Relaxed structures from a DFT study of these cases:
- an O vacancy with added 2 H near the interface of amorphous Al2O3 on amorphous InGaZn4O7
- an O vacancy near the interface of amorphous Al2O3 on amorphous InGaZn4O7

They can include metastable forms and reference structures, such as a clean host or a free molecule. Learned potentials proposed many of the starting structures, and made any amorphous part.

A periodic cell (Al52Ga11H2In11O154Zn44, charge +4), relaxed in r2SCAN:
274
Lattice="11 0 0 0 11 0 0 0 25.5228" pbc="T T T"
O 2.2 0.305 0.038
Al 3.636 1.338 0.032
Zn 3.599 4.366 0.053
Zn 0.562 1.314 0.152
O 5.549 3.916 0.164
Zn 2.397 6.856 0.222
O 8.571 7.737 0.22
Al 10.695 4.585 0.367
Zn 10.553 7.894 0.425
Zn 5.111 8.646 0.388
Ga 6.682 0.498 0.486
In 7.541 5.823 0.631
O 7.018 9.726 0.616
O 3.226 8.79 0.777
Zn 8.632 2.349 1.374
O 3.01 5.579 1.463
O 6.028 7.197 1.475
O 3.959 1.877 1.698
O 10.426 1.581 1.817
O 6.896 1.374 2.101
O 7.748 4.015 2.06
O 0.829 7.611 2.144
In 5.705 3.179 2.203
O 10.833 4.484 2.18
In 7.746 8.46 2.151
Zn 4.471 6.504 2.384
Zn 1.349 5.736 2.536
Zn 2.337 8.863 2.545
O 8.72 6.659 2.704
Zn 10.659 10.906 2.715
Ga 3.041 0.942 3.001
O 9.513 9.398 3.021
O 1.648 10.669 2.996
Zn 0.33 2.771 3.158
O 4.869 4.837 3.334
Zn 10.427 7.671 3.501
In 8.952 4.807 3.618
O 3.771 7.895 3.609
O 6.952 9.608 3.71
Zn 6.291 0.555 3.753
O 2.144 2.38 3.842
O 4.354 10.935 3.821
O 5.405 2.398 4.297
Zn 5.191 9.012 4.328
O 1.947 5.446 4.457
In 3.426 3.827 4.617
Ga 8.666 10.068 4.647
O 10.188 3.362 4.741
O 10.296 0.207 4.808
Zn 5.822 5.659 4.78
O 0.925 8.423 4.872
Zn 2.568 7.3 5.022
Zn 1.099 10.383 4.959
O 9.91 6.364 5.136
O 7.58 4.892 5.292
O 7.657 0.515 5.399
O 6.396 7.311 5.491
Zn 4.282 0.501 5.696
In 0.352 4.852 5.738
Zn 9.425 1.633 5.905
In 6.51 3.038 5.923
Ga 8.169 6.906 5.891
O 8.883 8.732 5.941
O 4.783 4.454 6.108
O 2.408 0.19 6.187
O 5.069 9.727 6.18
O 1.766 3.535 6.64
In 10.781 8.049 6.58
O 3.242 7.667 6.819
Zn 1.391 1.611 6.866
Zn 6.652 10.687 6.884
Zn 5.252 7.997 6.982
O 5.408 1.452 7.094
O 8.115 2.584 7.191
O 0.499 6.19 7.437
Zn 2.781 9.574 7.387
O 10.632 1.473 7.619
O 8.608 6.862 7.798
O 0.819 9.338 7.774
Zn 4.533 5.023 7.878
Zn 2.22 6.816 8.198
O 5.622 6.628 8.343
Ga 1.833 3.738 8.482
O 6.773 9.655 8.513
Zn 4.12 1.206 8.555
Zn 6.872 2.153 8.65
Zn 9.634 2.876 8.575
Zn 7.287 5.568 8.588
Zn 0.033 10.844 8.669
O 5.969 3.978 8.778
Zn 10.166 5.747 8.903
O 3.816 10.296 8.905
O 2.449 2.071 8.955
O 2.996 5.062 9.04
In 8.364 8.505 9.186
O 0.264 4.021 9.379
O 8.666 4.517 9.369
H 5.937 4.116 9.749
O 9.476 10.168 9.752
Zn 5.387 7.532 9.91
O 2.432 7.609 9.9
O 5.604 1.402 9.968
Zn 5.662 10.364 10.014
O 8.439 2.044 10.074
O 10.324 7.166 10.258
O 1.098 10.923 10.348
In 2.819 9.584 10.637
O 7.326 7.445 10.735
Ga 8.478 0.368 10.813
Zn 3.016 4.872 11.011
Ga 1.006 7.251 10.99
In 2.086 1.641 11.057
Ga 8.308 3.67 11.086
O 4.798 8.761 11.127
Zn 0.226 4.364 11.349
O 6.458 4.005 11.423
Ga 5.341 2.438 11.466
O 3.646 3.173 11.487
Zn 10.771 9.991 11.481
O 7.096 10.398 11.503
O 3.498 0.249 11.791
Zn 8.96 7.011 11.817
O 9.461 4.942 11.87
O 1.592 5.73 11.988
O 1.305 8.732 12.049
O 0.601 2.65 12.115
Zn 6.394 8.618 12.215
O 9.612 0.416 12.284
O 9.566 8.733 12.662
O 8.337 2.671 12.92
H 2.598 7.899 12.996
O 5.567 1.601 13.146
Zn 6.89 5.006 13.054
Ga 10.103 2.049 13.196
Zn 8.336 10.091 13.278
Al 4.083 0.474 13.419
O 8.081 6.329 13.656
Zn 0.148 8.583 13.747
Zn 9.722 5.287 13.843
O 2.895 7.497 13.841
Al 1.916 5.967 14.121
O 6.713 8.595 14.082
O 3.122 1.61 14.236
Ga 7.082 2.198 14.237
Zn 1.526 2.654 14.206
Zn 4.29 3.187 14.197
O 2.699 4.375 14.206
O 0.185 6.656 14.19
O 0.18 1.176 14.351
O 10.5 3.681 14.427
O 6.186 3.954 14.449
O 4.33 9.964 14.352
O 7.274 10.997 14.621
O 1.368 9.647 14.827
Al 2.989 8.922 14.997
Al 7.664 7.424 15.052
Al 5.924 9.886 15.247
Al 0.413 10.984 15.551
O 7.908 2 15.892
O 9.219 7.767 15.879
O 9.725 10.389 15.914
O 4.291 5.668 16
O 1.722 5.957 15.953
Al 8.225 0.296 16.117
Al 5.89 4.819 16.122
O 6.727 6.465 16.148
Al 0.094 6.762 16.062
O 4.539 3.22 16.203
Al 10.765 3.77 16.171
Al 2.931 4.415 16.198
O 1.488 3.216 16.276
O 5.397 0.196 16.568
O 10.102 5.402 16.592
O 3.257 8.348 16.604
O 6.591 8.98 16.648
Al 9.793 8.989 17.029
O 0.875 0.537 17.068
O 7.392 4.251 17.052
O 0.404 8.233 17.066
Al 4.851 1.793 17.191
O 9.869 2.9 17.335
Al 3.568 6.466 17.468
Al 1.616 1.972 17.588
Al 7.97 2.625 17.64
Al 8.623 5.369 17.63
O 7.79 0.072 17.808
Al 6.45 7.484 17.772
Al 1.982 8.646 17.861
O 3.288 1.511 17.969
O 3.049 4.732 17.956
Al 6.144 10.288 18.009
O 6.181 2.391 18.246
O 5.099 6.492 18.414
O 7.831 6.654 18.535
O 2.47 7.192 18.651
O 9.515 9.465 18.7
O 2.265 10.044 18.847
O 1.114 2.934 18.97
O 5.905 8.817 19.002
O 8.787 1.952 19.192
Al 10.227 3.092 19.187
O 9.199 4.604 19.166
O 5.144 0.173 19.342
Al 8.985 0.185 19.322
Al 3.372 0.342 19.297
Al 2.522 4.182 19.527
Al 5.766 3.123 19.782
O 3.962 3.111 20.13
O 6.491 4.718 20.098
O 1.144 5.298 20.089
Al 5.215 5.944 20.099
O 0.749 8.414 20.145
Al 10.021 8.526 20.099
Al 8.187 5.653 20.204
O 10.706 0.274 20.288
Al 2.031 6.961 20.353
Al 1.213 10.145 20.443
O 9.321 7.03 20.492
O 3.59 5.59 20.649
Al 5.032 8.666 20.562
O 7.774 10.784 20.59
O 2.473 0.424 20.819
Al 6.14 0.364 20.916
O 10.559 3.046 21.008
O 3.307 8.352 20.983
O 5.928 2.088 21.198
O 5.872 7.194 21.18
Al 0.592 4.388 21.464
Al 10.767 1.435 21.715
O 9.565 9.204 21.689
O 5.299 9.994 21.665
Al 4.263 2.636 21.881
O 2.205 3.777 22.083
O 8.398 5.569 22.066
O 1.837 6.638 22.158
Al 9.043 7.313 22.225
Al 8.417 10.472 22.269
O 0.979 10.065 22.384
O 9.248 1.12 22.542
Al 3.306 5.354 22.526
Al 2.37 0.318 22.61
O 3.977 1.152 22.809
O 4.725 4.101 22.826
Al 2.973 8.093 22.751
O 6.844 0.326 23.003
O 1.085 1.611 22.989
O 10.815 4.827 23.012
O 7.643 7.967 23.019
Al 5.981 7.254 23.084
O 4.219 6.86 23.169
O 10.434 7.503 23.331
O 7.573 3.398 23.403
Al 8.985 4.583 23.362
Al 10.631 9.326 23.401
Al 5.08 10.564 23.401
Al 7.906 1.676 23.537
O 3.276 9.85 23.516
Al 0.813 6.367 23.673
Al 1.658 3.272 23.8
O 8.977 9.952 23.943
Al 6.062 4.238 23.981
O 2.321 5.122 24.131
O 5.776 8.881 24.118
O 6.533 5.907 24.212
O 1.928 7.883 24.225
Al 7.72 8.883 24.585
O 3.04 2.735 24.768
Al 2.134 9.563 25.031
O 5.07 0.405 25.106
O 0.42 3.169 25.143
O 0.309 9.559 25.126
O 9.084 4.735 25.155
O 8.037 1.49 25.266
O 0.385 6.143 25.468

A periodic cell (Al52Ga11H2In11O154Zn44, charge +2), relaxed in r2SCAN:
274
Lattice="11 0 0 0 11 0 0 0 25.5228" pbc="T T T"
O 2.182 0.313 0.038
Zn 3.567 4.392 0.041
Al 3.621 1.348 0.055
Zn 0.561 1.331 0.21
O 5.522 3.902 0.175
O 8.565 7.752 0.192
Al 10.693 4.581 0.371
Zn 2.278 6.949 0.37
Zn 10.529 7.901 0.422
Zn 5.101 8.633 0.393
Ga 6.659 0.505 0.495
O 7.01 9.732 0.603
In 7.56 5.823 0.654
O 3.219 8.83 0.799
Zn 8.623 2.328 1.411
O 3.013 5.591 1.463
O 6.029 7.194 1.464
O 3.957 1.877 1.714
O 10.429 1.581 1.852
O 6.878 1.377 2.109
O 7.755 4.004 2.08
O 0.889 7.602 2.114
In 7.761 8.463 2.139
In 5.69 3.198 2.25
O 10.859 4.483 2.175
Zn 4.481 6.5 2.404
Zn 1.379 5.707 2.6
O 8.744 6.639 2.619
Zn 2.378 8.896 2.621
Zn 10.717 10.916 2.792
O 9.543 9.394 2.99
Ga 3.062 0.957 3.057
O 1.676 10.681 3.066
Zn 0.354 2.782 3.188
O 4.881 4.866 3.391
Zn 10.483 7.688 3.515
In 8.975 4.83 3.636
O 3.808 7.896 3.635
O 6.966 9.568 3.711
Zn 6.311 0.541 3.772
O 2.176 2.426 3.846
O 4.396 10.938 3.816
O 5.414 2.428 4.345
O 1.979 5.46 4.487
Zn 5.248 8.951 4.455
Ga 8.684 10.051 4.634
In 3.445 3.84 4.719
O 10.312 0.193 4.822
O 10.223 3.377 4.75
Zn 5.789 5.738 4.863
O 0.949 8.4 4.858
O 9.947 6.334 5.094
Zn 2.619 7.313 5.083
Zn 1.098 10.366 5.131
O 7.584 4.958 5.277
O 7.676 0.496 5.357
O 6.386 7.355 5.639
Zn 4.342 0.566 5.679
In 0.391 4.85 5.78
Zn 9.475 1.629 5.921
Ga 8.181 6.891 5.932
O 8.936 8.696 5.87
In 6.53 3.11 5.981
O 2.486 0.279 6.184
O 4.815 4.504 6.174
O 5.047 9.768 6.222
In 10.799 8.021 6.605
O 1.875 3.6 6.683
O 3.325 7.686 6.845
Zn 6.671 10.752 6.877
Zn 1.512 1.667 6.99
O 5.47 1.483 7.086
O 8.175 2.566 7.15
Zn 5.407 8.16 7.288
O 0.579 6.208 7.445
Zn 2.9 9.602 7.354
O 0.867 9.506 7.524
O 10.706 1.518 7.615
O 8.726 6.908 7.776
Zn 4.67 5.159 7.95
Zn 2.345 6.809 8.224
O 6.765 9.575 8.404
Zn 4.233 1.182 8.582
Zn 9.719 2.908 8.576
Ga 1.995 3.822 8.552
O 5.603 6.735 8.597
Zn 6.975 2.189 8.681
O 6.093 4.015 8.739
Zn 0.107 10.859 8.653
Zn 7.368 5.759 8.845
O 2.557 2.097 8.929
Zn 10.246 5.755 8.932
O 3.9 10.282 8.92
O 3.125 5.132 9.144
In 8.378 8.549 9.213
O 8.766 4.51 9.332
O 0.392 4.037 9.405
H 6.06 4.093 9.721
O 9.559 10.181 9.686
O 5.695 1.356 9.947
O 2.35 7.724 9.862
O 8.53 2.067 10.052
Zn 5.707 10.182 10.055
O 10.394 7.185 10.256
O 1.177 10.933 10.331
Zn 5.506 7.113 10.51
O 7.511 7.112 10.464
In 2.873 9.605 10.65
Ga 8.578 0.394 10.799
In 2.164 1.69 11.023
Ga 1.043 7.251 11.021
Ga 8.392 3.707 11.094
Zn 3.526 5.151 11.213
O 4.757 8.749 11.26
O 7.217 10.309 11.284
Ga 5.402 2.413 11.413
O 6.542 3.937 11.352
Zn 0.402 4.394 11.368
O 3.733 3.22 11.519
Zn 10.805 9.986 11.475
O 3.545 0.301 11.8
O 9.603 4.946 11.82
Zn 8.959 6.947 11.775
O 1.722 5.774 12.032
O 1.286 8.732 12.124
O 9.755 0.446 12.197
O 0.725 2.669 12.158
O 9.424 8.703 12.596
Zn 6.248 5.415 12.711
O 8.434 2.686 12.854
Zn 4.946 7.695 12.917
H 2.34 8.066 13.022
Zn 7.771 9.649 13.011
O 5.656 1.612 13.136
Ga 10.166 2.014 13.133
Al 4.146 0.516 13.421
O 7.948 6.247 13.554
Zn 9.55 5.211 13.784
O 2.891 7.601 13.759
Zn 10.915 8.601 13.766
Al 1.867 5.984 14.005
Ga 7.106 2.487 14.109
Zn 4.299 3.261 14.058
O 6.348 8.341 14.11
Zn 1.569 2.655 14.162
O 2.708 4.417 14.191
O 0.136 6.668 14.151
O 3.197 1.648 14.265
O 6.15 4.131 14.282
O 0.193 1.233 14.393
O 10.502 3.72 14.381
O 4.226 9.969 14.35
O 7.215 10.645 14.591
O 1.229 9.626 14.825
Al 7.58 7.306 14.959
Al 2.858 8.986 15.009
Al 5.804 9.777 15.272
Al 0.35 0.005 15.557
O 7.791 1.914 15.735
O 9.11 7.802 15.778
O 1.719 5.984 15.879
O 9.701 10.406 15.933
Al 8.13 0.207 15.964
Al 5.872 4.802 16.041
O 4.301 5.729 15.974
Al 0.083 6.729 16.001
O 4.587 3.268 16.131
Al 10.741 3.768 16.11
Al 2.92 4.466 16.12
O 1.481 3.247 16.233
O 6.79 6.398 16.208
O 5.328 0.164 16.548
O 10.067 5.402 16.566
O 3.17 8.373 16.592
O 6.436 8.922 16.7
O 7.378 4.162 16.959
Al 9.72 8.962 16.971
O 0.9 0.533 17.054
Al 4.833 1.801 17.095
O 0.321 8.182 17.055
O 9.834 2.853 17.241
Al 3.555 6.487 17.448
Al 1.614 1.996 17.524
Al 7.943 2.529 17.53
Al 8.545 5.343 17.557
O 7.742 0.069 17.713
Al 6.438 7.469 17.801
O 3.284 1.538 17.923
O 3.037 4.745 17.899
Al 1.896 8.626 17.864
Al 6.095 10.269 17.991
O 6.154 2.349 18.194
O 5.063 6.521 18.432
O 7.807 6.612 18.55
O 2.443 7.183 18.638
O 9.454 9.433 18.661
O 2.232 10.037 18.823
O 1.089 2.948 18.907
O 8.769 1.921 19.117
Al 10.194 3.071 19.113
O 9.175 4.575 19.098
O 5.953 8.82 19.061
Al 3.336 0.349 19.246
O 5.098 0.147 19.328
Al 8.942 0.158 19.252
Al 2.501 4.186 19.468
Al 5.745 3.102 19.723
O 3.94 3.121 20.086
O 6.473 4.694 20.062
O 1.142 5.29 20.079
Al 5.208 5.93 20.1
O 0.729 8.414 20.1
Al 9.995 8.509 20.06
Al 8.195 5.623 20.166
O 10.673 0.255 20.252
Al 2.034 6.953 20.349
Al 1.187 10.146 20.413
O 9.337 6.997 20.473
O 3.577 5.591 20.64
Al 5.033 8.652 20.576
O 7.75 10.799 20.556
O 2.445 0.431 20.781
Al 6.104 0.355 20.88
O 10.545 3.027 20.946
O 3.301 8.345 20.985
O 5.896 2.079 21.152
O 5.863 7.17 21.192
Al 0.583 4.356 21.437
Al 10.747 1.425 21.674
O 9.53 9.188 21.65
O 5.294 9.989 21.669
Al 4.236 2.644 21.844
O 8.389 5.545 22.04
O 2.205 3.753 22.058
O 1.832 6.643 22.153
Al 9.035 7.296 22.202
Al 8.404 10.479 22.232
O 0.959 10.06 22.349
O 9.234 1.123 22.519
Al 3.294 5.341 22.519
Al 2.353 0.318 22.577
O 3.959 1.152 22.77
O 4.719 4.091 22.816
Al 2.971 8.079 22.762
O 1.066 1.609 22.95
O 6.837 0.328 22.999
O 10.805 4.8 22.985
O 7.638 7.94 23.017
Al 5.977 7.229 23.091
O 4.214 6.839 23.166
O 10.44 7.492 23.296
O 7.561 3.383 23.409
Al 8.97 4.576 23.356
Al 10.621 9.314 23.377
Al 5.068 10.574 23.395
Al 7.907 1.663 23.549
O 3.255 9.854 23.506
Al 0.826 6.355 23.675
Al 1.645 3.26 23.787
O 8.967 9.948 23.904
Al 6.045 4.22 23.997
O 2.289 5.094 24.104
O 5.763 8.874 24.111
O 6.535 5.886 24.218
O 1.944 7.865 24.246
Al 7.707 8.889 24.566
O 3.026 2.733 24.767
Al 2.128 9.57 25.031
O 5.053 0.42 25.093
O 0.406 3.162 25.135
O 9.083 4.732 25.148
O 0.302 9.545 25.095
O 8.037 1.479 25.279
O 0.358 6.145 25.452

A periodic cell (Al52Ga11H2In11O154Zn44, charge +2), relaxed in r2SCAN:
274
Lattice="11 0 0 0 11 0 0 0 25.5228" pbc="T T T"
O 2.201 0.32 0.021
Al 3.641 1.355 0.044
Zn 3.589 4.389 0.05
Zn 0.572 1.324 0.196
O 5.538 3.89 0.167
O 8.579 7.755 0.186
Al 10.701 4.577 0.357
Zn 2.286 6.944 0.352
Zn 10.537 7.9 0.427
Zn 5.108 8.641 0.383
Ga 6.662 0.502 0.516
O 7.022 9.732 0.594
In 7.578 5.82 0.656
O 3.226 8.83 0.795
Zn 8.632 2.317 1.405
O 6.029 7.199 1.435
O 3.004 5.592 1.45
O 3.976 1.879 1.704
O 10.431 1.56 1.829
O 6.891 1.361 2.13
O 7.776 3.99 2.058
O 0.876 7.604 2.1
In 7.748 8.452 2.135
O 10.859 4.473 2.151
In 5.729 3.194 2.26
Zn 4.477 6.52 2.373
Zn 1.36 5.705 2.576
O 8.719 6.612 2.592
Zn 2.376 8.877 2.615
Zn 10.672 10.897 2.766
Ga 3.059 0.951 3.023
O 9.534 9.357 2.998
O 1.665 10.677 3.015
Zn 0.332 2.776 3.169
O 4.901 4.876 3.309
Zn 10.478 7.657 3.504
In 8.952 4.816 3.637
O 3.806 7.896 3.632
O 6.949 9.562 3.693
Zn 6.311 0.603 3.844
O 2.16 2.408 3.813
O 4.387 10.978 3.837
O 5.481 2.496 4.386
O 1.95 5.452 4.453
Zn 5.252 8.953 4.471
In 3.446 3.841 4.605
Ga 8.651 10.001 4.641
O 10.198 3.367 4.715
O 10.29 0.166 4.806
Zn 5.75 5.774 4.82
O 0.967 8.403 4.844
Zn 1.1 10.364 5.013
O 9.96 6.336 5.064
Zn 2.633 7.275 5.083
O 7.567 5.022 5.268
O 7.655 0.422 5.383
O 6.353 7.385 5.631
Zn 4.271 0.551 5.696
In 0.377 4.82 5.751
Zn 9.406 1.555 5.923
Ga 8.142 6.855 5.922
O 8.923 8.662 5.897
O 4.636 4.669 6.053
O 2.403 0.201 6.193
In 6.444 3.248 6.154
O 4.981 9.749 6.242
In 10.806 7.982 6.56
O 1.785 3.527 6.674
O 3.286 7.661 6.859
Zn 6.598 10.785 6.905
Zn 1.433 1.617 6.956
O 5.371 1.456 7.066
O 8.189 2.481 7.143
Zn 5.359 8.133 7.289
Zn 2.887 9.575 7.349
O 0.538 6.16 7.438
O 10.669 1.407 7.646
O 0.892 9.263 7.73
O 8.658 6.826 7.764
Zn 4.648 5.149 7.906
O 6.209 4.047 8.179
Zn 2.261 6.829 8.225
O 6.709 9.594 8.428
Zn 9.656 2.847 8.547
Ga 1.933 3.778 8.52
Zn 4.193 1.17 8.581
O 5.54 6.745 8.635
Zn 0.036 10.736 8.605
Zn 6.925 2.349 8.758
Zn 7.265 5.613 8.792
O 2.506 2.064 8.944
Zn 10.19 5.725 8.903
O 3.079 5.094 9.036
O 3.865 10.262 8.954
In 8.324 8.488 9.099
O 0.349 3.988 9.401
O 8.748 4.484 9.357
O 9.462 10.127 9.676
O 5.594 1.486 9.962
O 2.483 7.479 10.029
O 8.469 2.072 10.074
Zn 5.68 10.211 10.068
O 10.385 7.171 10.227
O 1.123 10.781 10.283
O 7.519 7.115 10.453
Zn 5.567 7.157 10.52
In 2.86 9.531 10.661
Ga 8.531 0.388 10.779
In 1.995 1.56 10.933
Zn 3.436 5.649 10.927
Ga 8.371 3.731 11.097
Ga 0.978 7.218 11.059
Zn 0.378 4.365 11.336
O 4.762 8.785 11.295
Ga 5.398 2.552 11.414
O 3.636 3.372 11.447
O 6.543 4.011 11.401
Zn 10.714 9.899 11.416
O 7.114 10.44 11.361
O 3.444 0.314 11.791
O 9.602 4.954 11.831
Zn 8.942 6.947 11.757
O 9.781 0.452 12.119
O 1.68 5.741 12.052
O 1.264 8.708 12.116
O 0.739 2.649 12.15
H 3.304 3.607 12.338
O 9.399 8.71 12.593
Zn 6.285 5.431 12.768
O 8.454 2.692 12.875
Zn 4.961 7.661 12.912
H 2.333 8.041 13.022
Zn 7.723 9.642 13
O 5.597 1.694 13.125
Ga 10.168 1.982 13.1
Al 4.114 0.519 13.385
O 7.971 6.258 13.579
Zn 9.578 5.219 13.784
O 2.889 7.586 13.756
Zn 10.903 8.618 13.763
Al 1.87 5.947 13.977
Ga 7.132 2.488 14.121
O 2.779 4.38 14.143
O 0.144 6.69 14.139
O 6.358 8.356 14.111
Zn 1.553 2.648 14.181
O 3.184 1.641 14.273
Zn 4.385 3.168 14.284
O 6.183 4.13 14.345
O 4.227 9.985 14.342
O 0.168 1.232 14.392
O 10.581 3.754 14.378
O 7.208 10.678 14.591
O 1.237 9.633 14.811
Al 7.592 7.325 14.971
Al 2.864 8.983 14.993
Al 5.804 9.794 15.276
Al 0.356 0.005 15.552
O 7.81 1.92 15.755
O 1.706 5.928 15.834
O 9.13 7.805 15.782
O 9.71 10.404 15.934
Al 8.137 0.207 15.971
O 4.31 5.72 15.986
Al 0.093 6.737 15.98
Al 10.781 3.792 16.113
Al 2.918 4.483 16.137
Al 5.905 4.822 16.086
O 1.518 3.238 16.238
O 4.623 3.268 16.232
O 6.792 6.419 16.216
O 5.341 0.165 16.567
O 10.092 5.416 16.576
O 3.18 8.364 16.575
O 6.457 8.93 16.697
O 0.919 0.535 17.043
O 7.408 4.181 16.989
O 0.348 8.181 17.043
Al 9.743 8.962 16.975
Al 4.87 1.784 17.169
O 9.864 2.878 17.24
Al 1.638 1.988 17.534
Al 7.979 2.543 17.54
Al 3.595 6.489 17.471
Al 8.592 5.344 17.583
O 7.763 0.058 17.721
Al 6.468 7.474 17.806
O 3.301 1.529 17.949
O 3.037 4.765 17.91
Al 1.919 8.629 17.856
Al 6.121 10.265 18.001
O 6.205 2.347 18.23
O 5.102 6.506 18.438
O 7.84 6.619 18.553
O 2.474 7.195 18.64
O 9.482 9.43 18.663
O 2.247 10.035 18.821
O 1.115 2.949 18.91
O 8.812 1.916 19.107
Al 10.228 3.072 19.118
O 9.205 4.576 19.119
O 5.964 8.815 19.061
O 5.123 0.152 19.331
Al 8.967 0.155 19.254
Al 3.357 0.334 19.261
Al 2.526 4.192 19.483
Al 5.781 3.109 19.747
O 3.972 3.13 20.087
O 6.503 4.701 20.076
O 1.16 5.294 20.077
Al 5.232 5.928 20.114
O 0.749 8.411 20.102
Al 10.016 8.507 20.065
Al 8.219 5.625 20.18
O 10.694 0.253 20.255
Al 2.051 6.958 20.35
Al 1.203 10.142 20.42
O 9.362 6.995 20.481
O 3.595 5.594 20.638
Al 5.049 8.651 20.582
O 7.77 10.801 20.553
O 2.464 0.422 20.788
Al 6.129 0.359 20.898
O 10.569 3.026 20.948
O 3.317 8.346 20.984
O 5.916 2.083 21.169
O 5.881 7.174 21.197
Al 0.6 4.361 21.436
O 9.547 9.191 21.648
Al 10.764 1.425 21.678
O 5.303 9.992 21.666
Al 4.249 2.648 21.85
O 8.4 5.552 22.044
O 2.225 3.753 22.05
O 1.847 6.644 22.15
Al 9.05 7.301 22.207
Al 8.423 10.48 22.231
O 0.973 10.06 22.352
O 9.249 1.127 22.52
Al 3.31 5.345 22.523
Al 2.369 0.318 22.585
O 3.974 1.154 22.772
O 4.736 4.099 22.811
Al 2.985 8.082 22.762
O 1.084 1.61 22.947
O 6.851 0.326 22.983
O 10.818 4.804 22.977
O 7.652 7.947 23.015
Al 5.993 7.231 23.098
O 4.228 6.843 23.166
O 10.455 7.497 23.295
O 7.574 3.381 23.4
Al 8.982 4.574 23.353
Al 10.638 9.316 23.384
Al 5.083 10.57 23.396
Al 7.915 1.661 23.55
O 3.271 9.854 23.504
Al 0.836 6.356 23.67
Al 1.662 3.264 23.784
O 8.984 9.953 23.903
Al 6.061 4.22 23.998
O 2.301 5.096 24.098
O 5.774 8.877 24.104
O 6.55 5.886 24.215
O 1.952 7.871 24.239
Al 7.723 8.894 24.567
O 3.045 2.739 24.758
Al 2.14 9.573 25.031
O 5.069 0.417 25.09
O 0.417 3.157 25.121
O 9.094 4.731 25.136
O 0.316 9.552 25.098
O 8.03 1.474 25.277
O 0.366 6.143 25.442
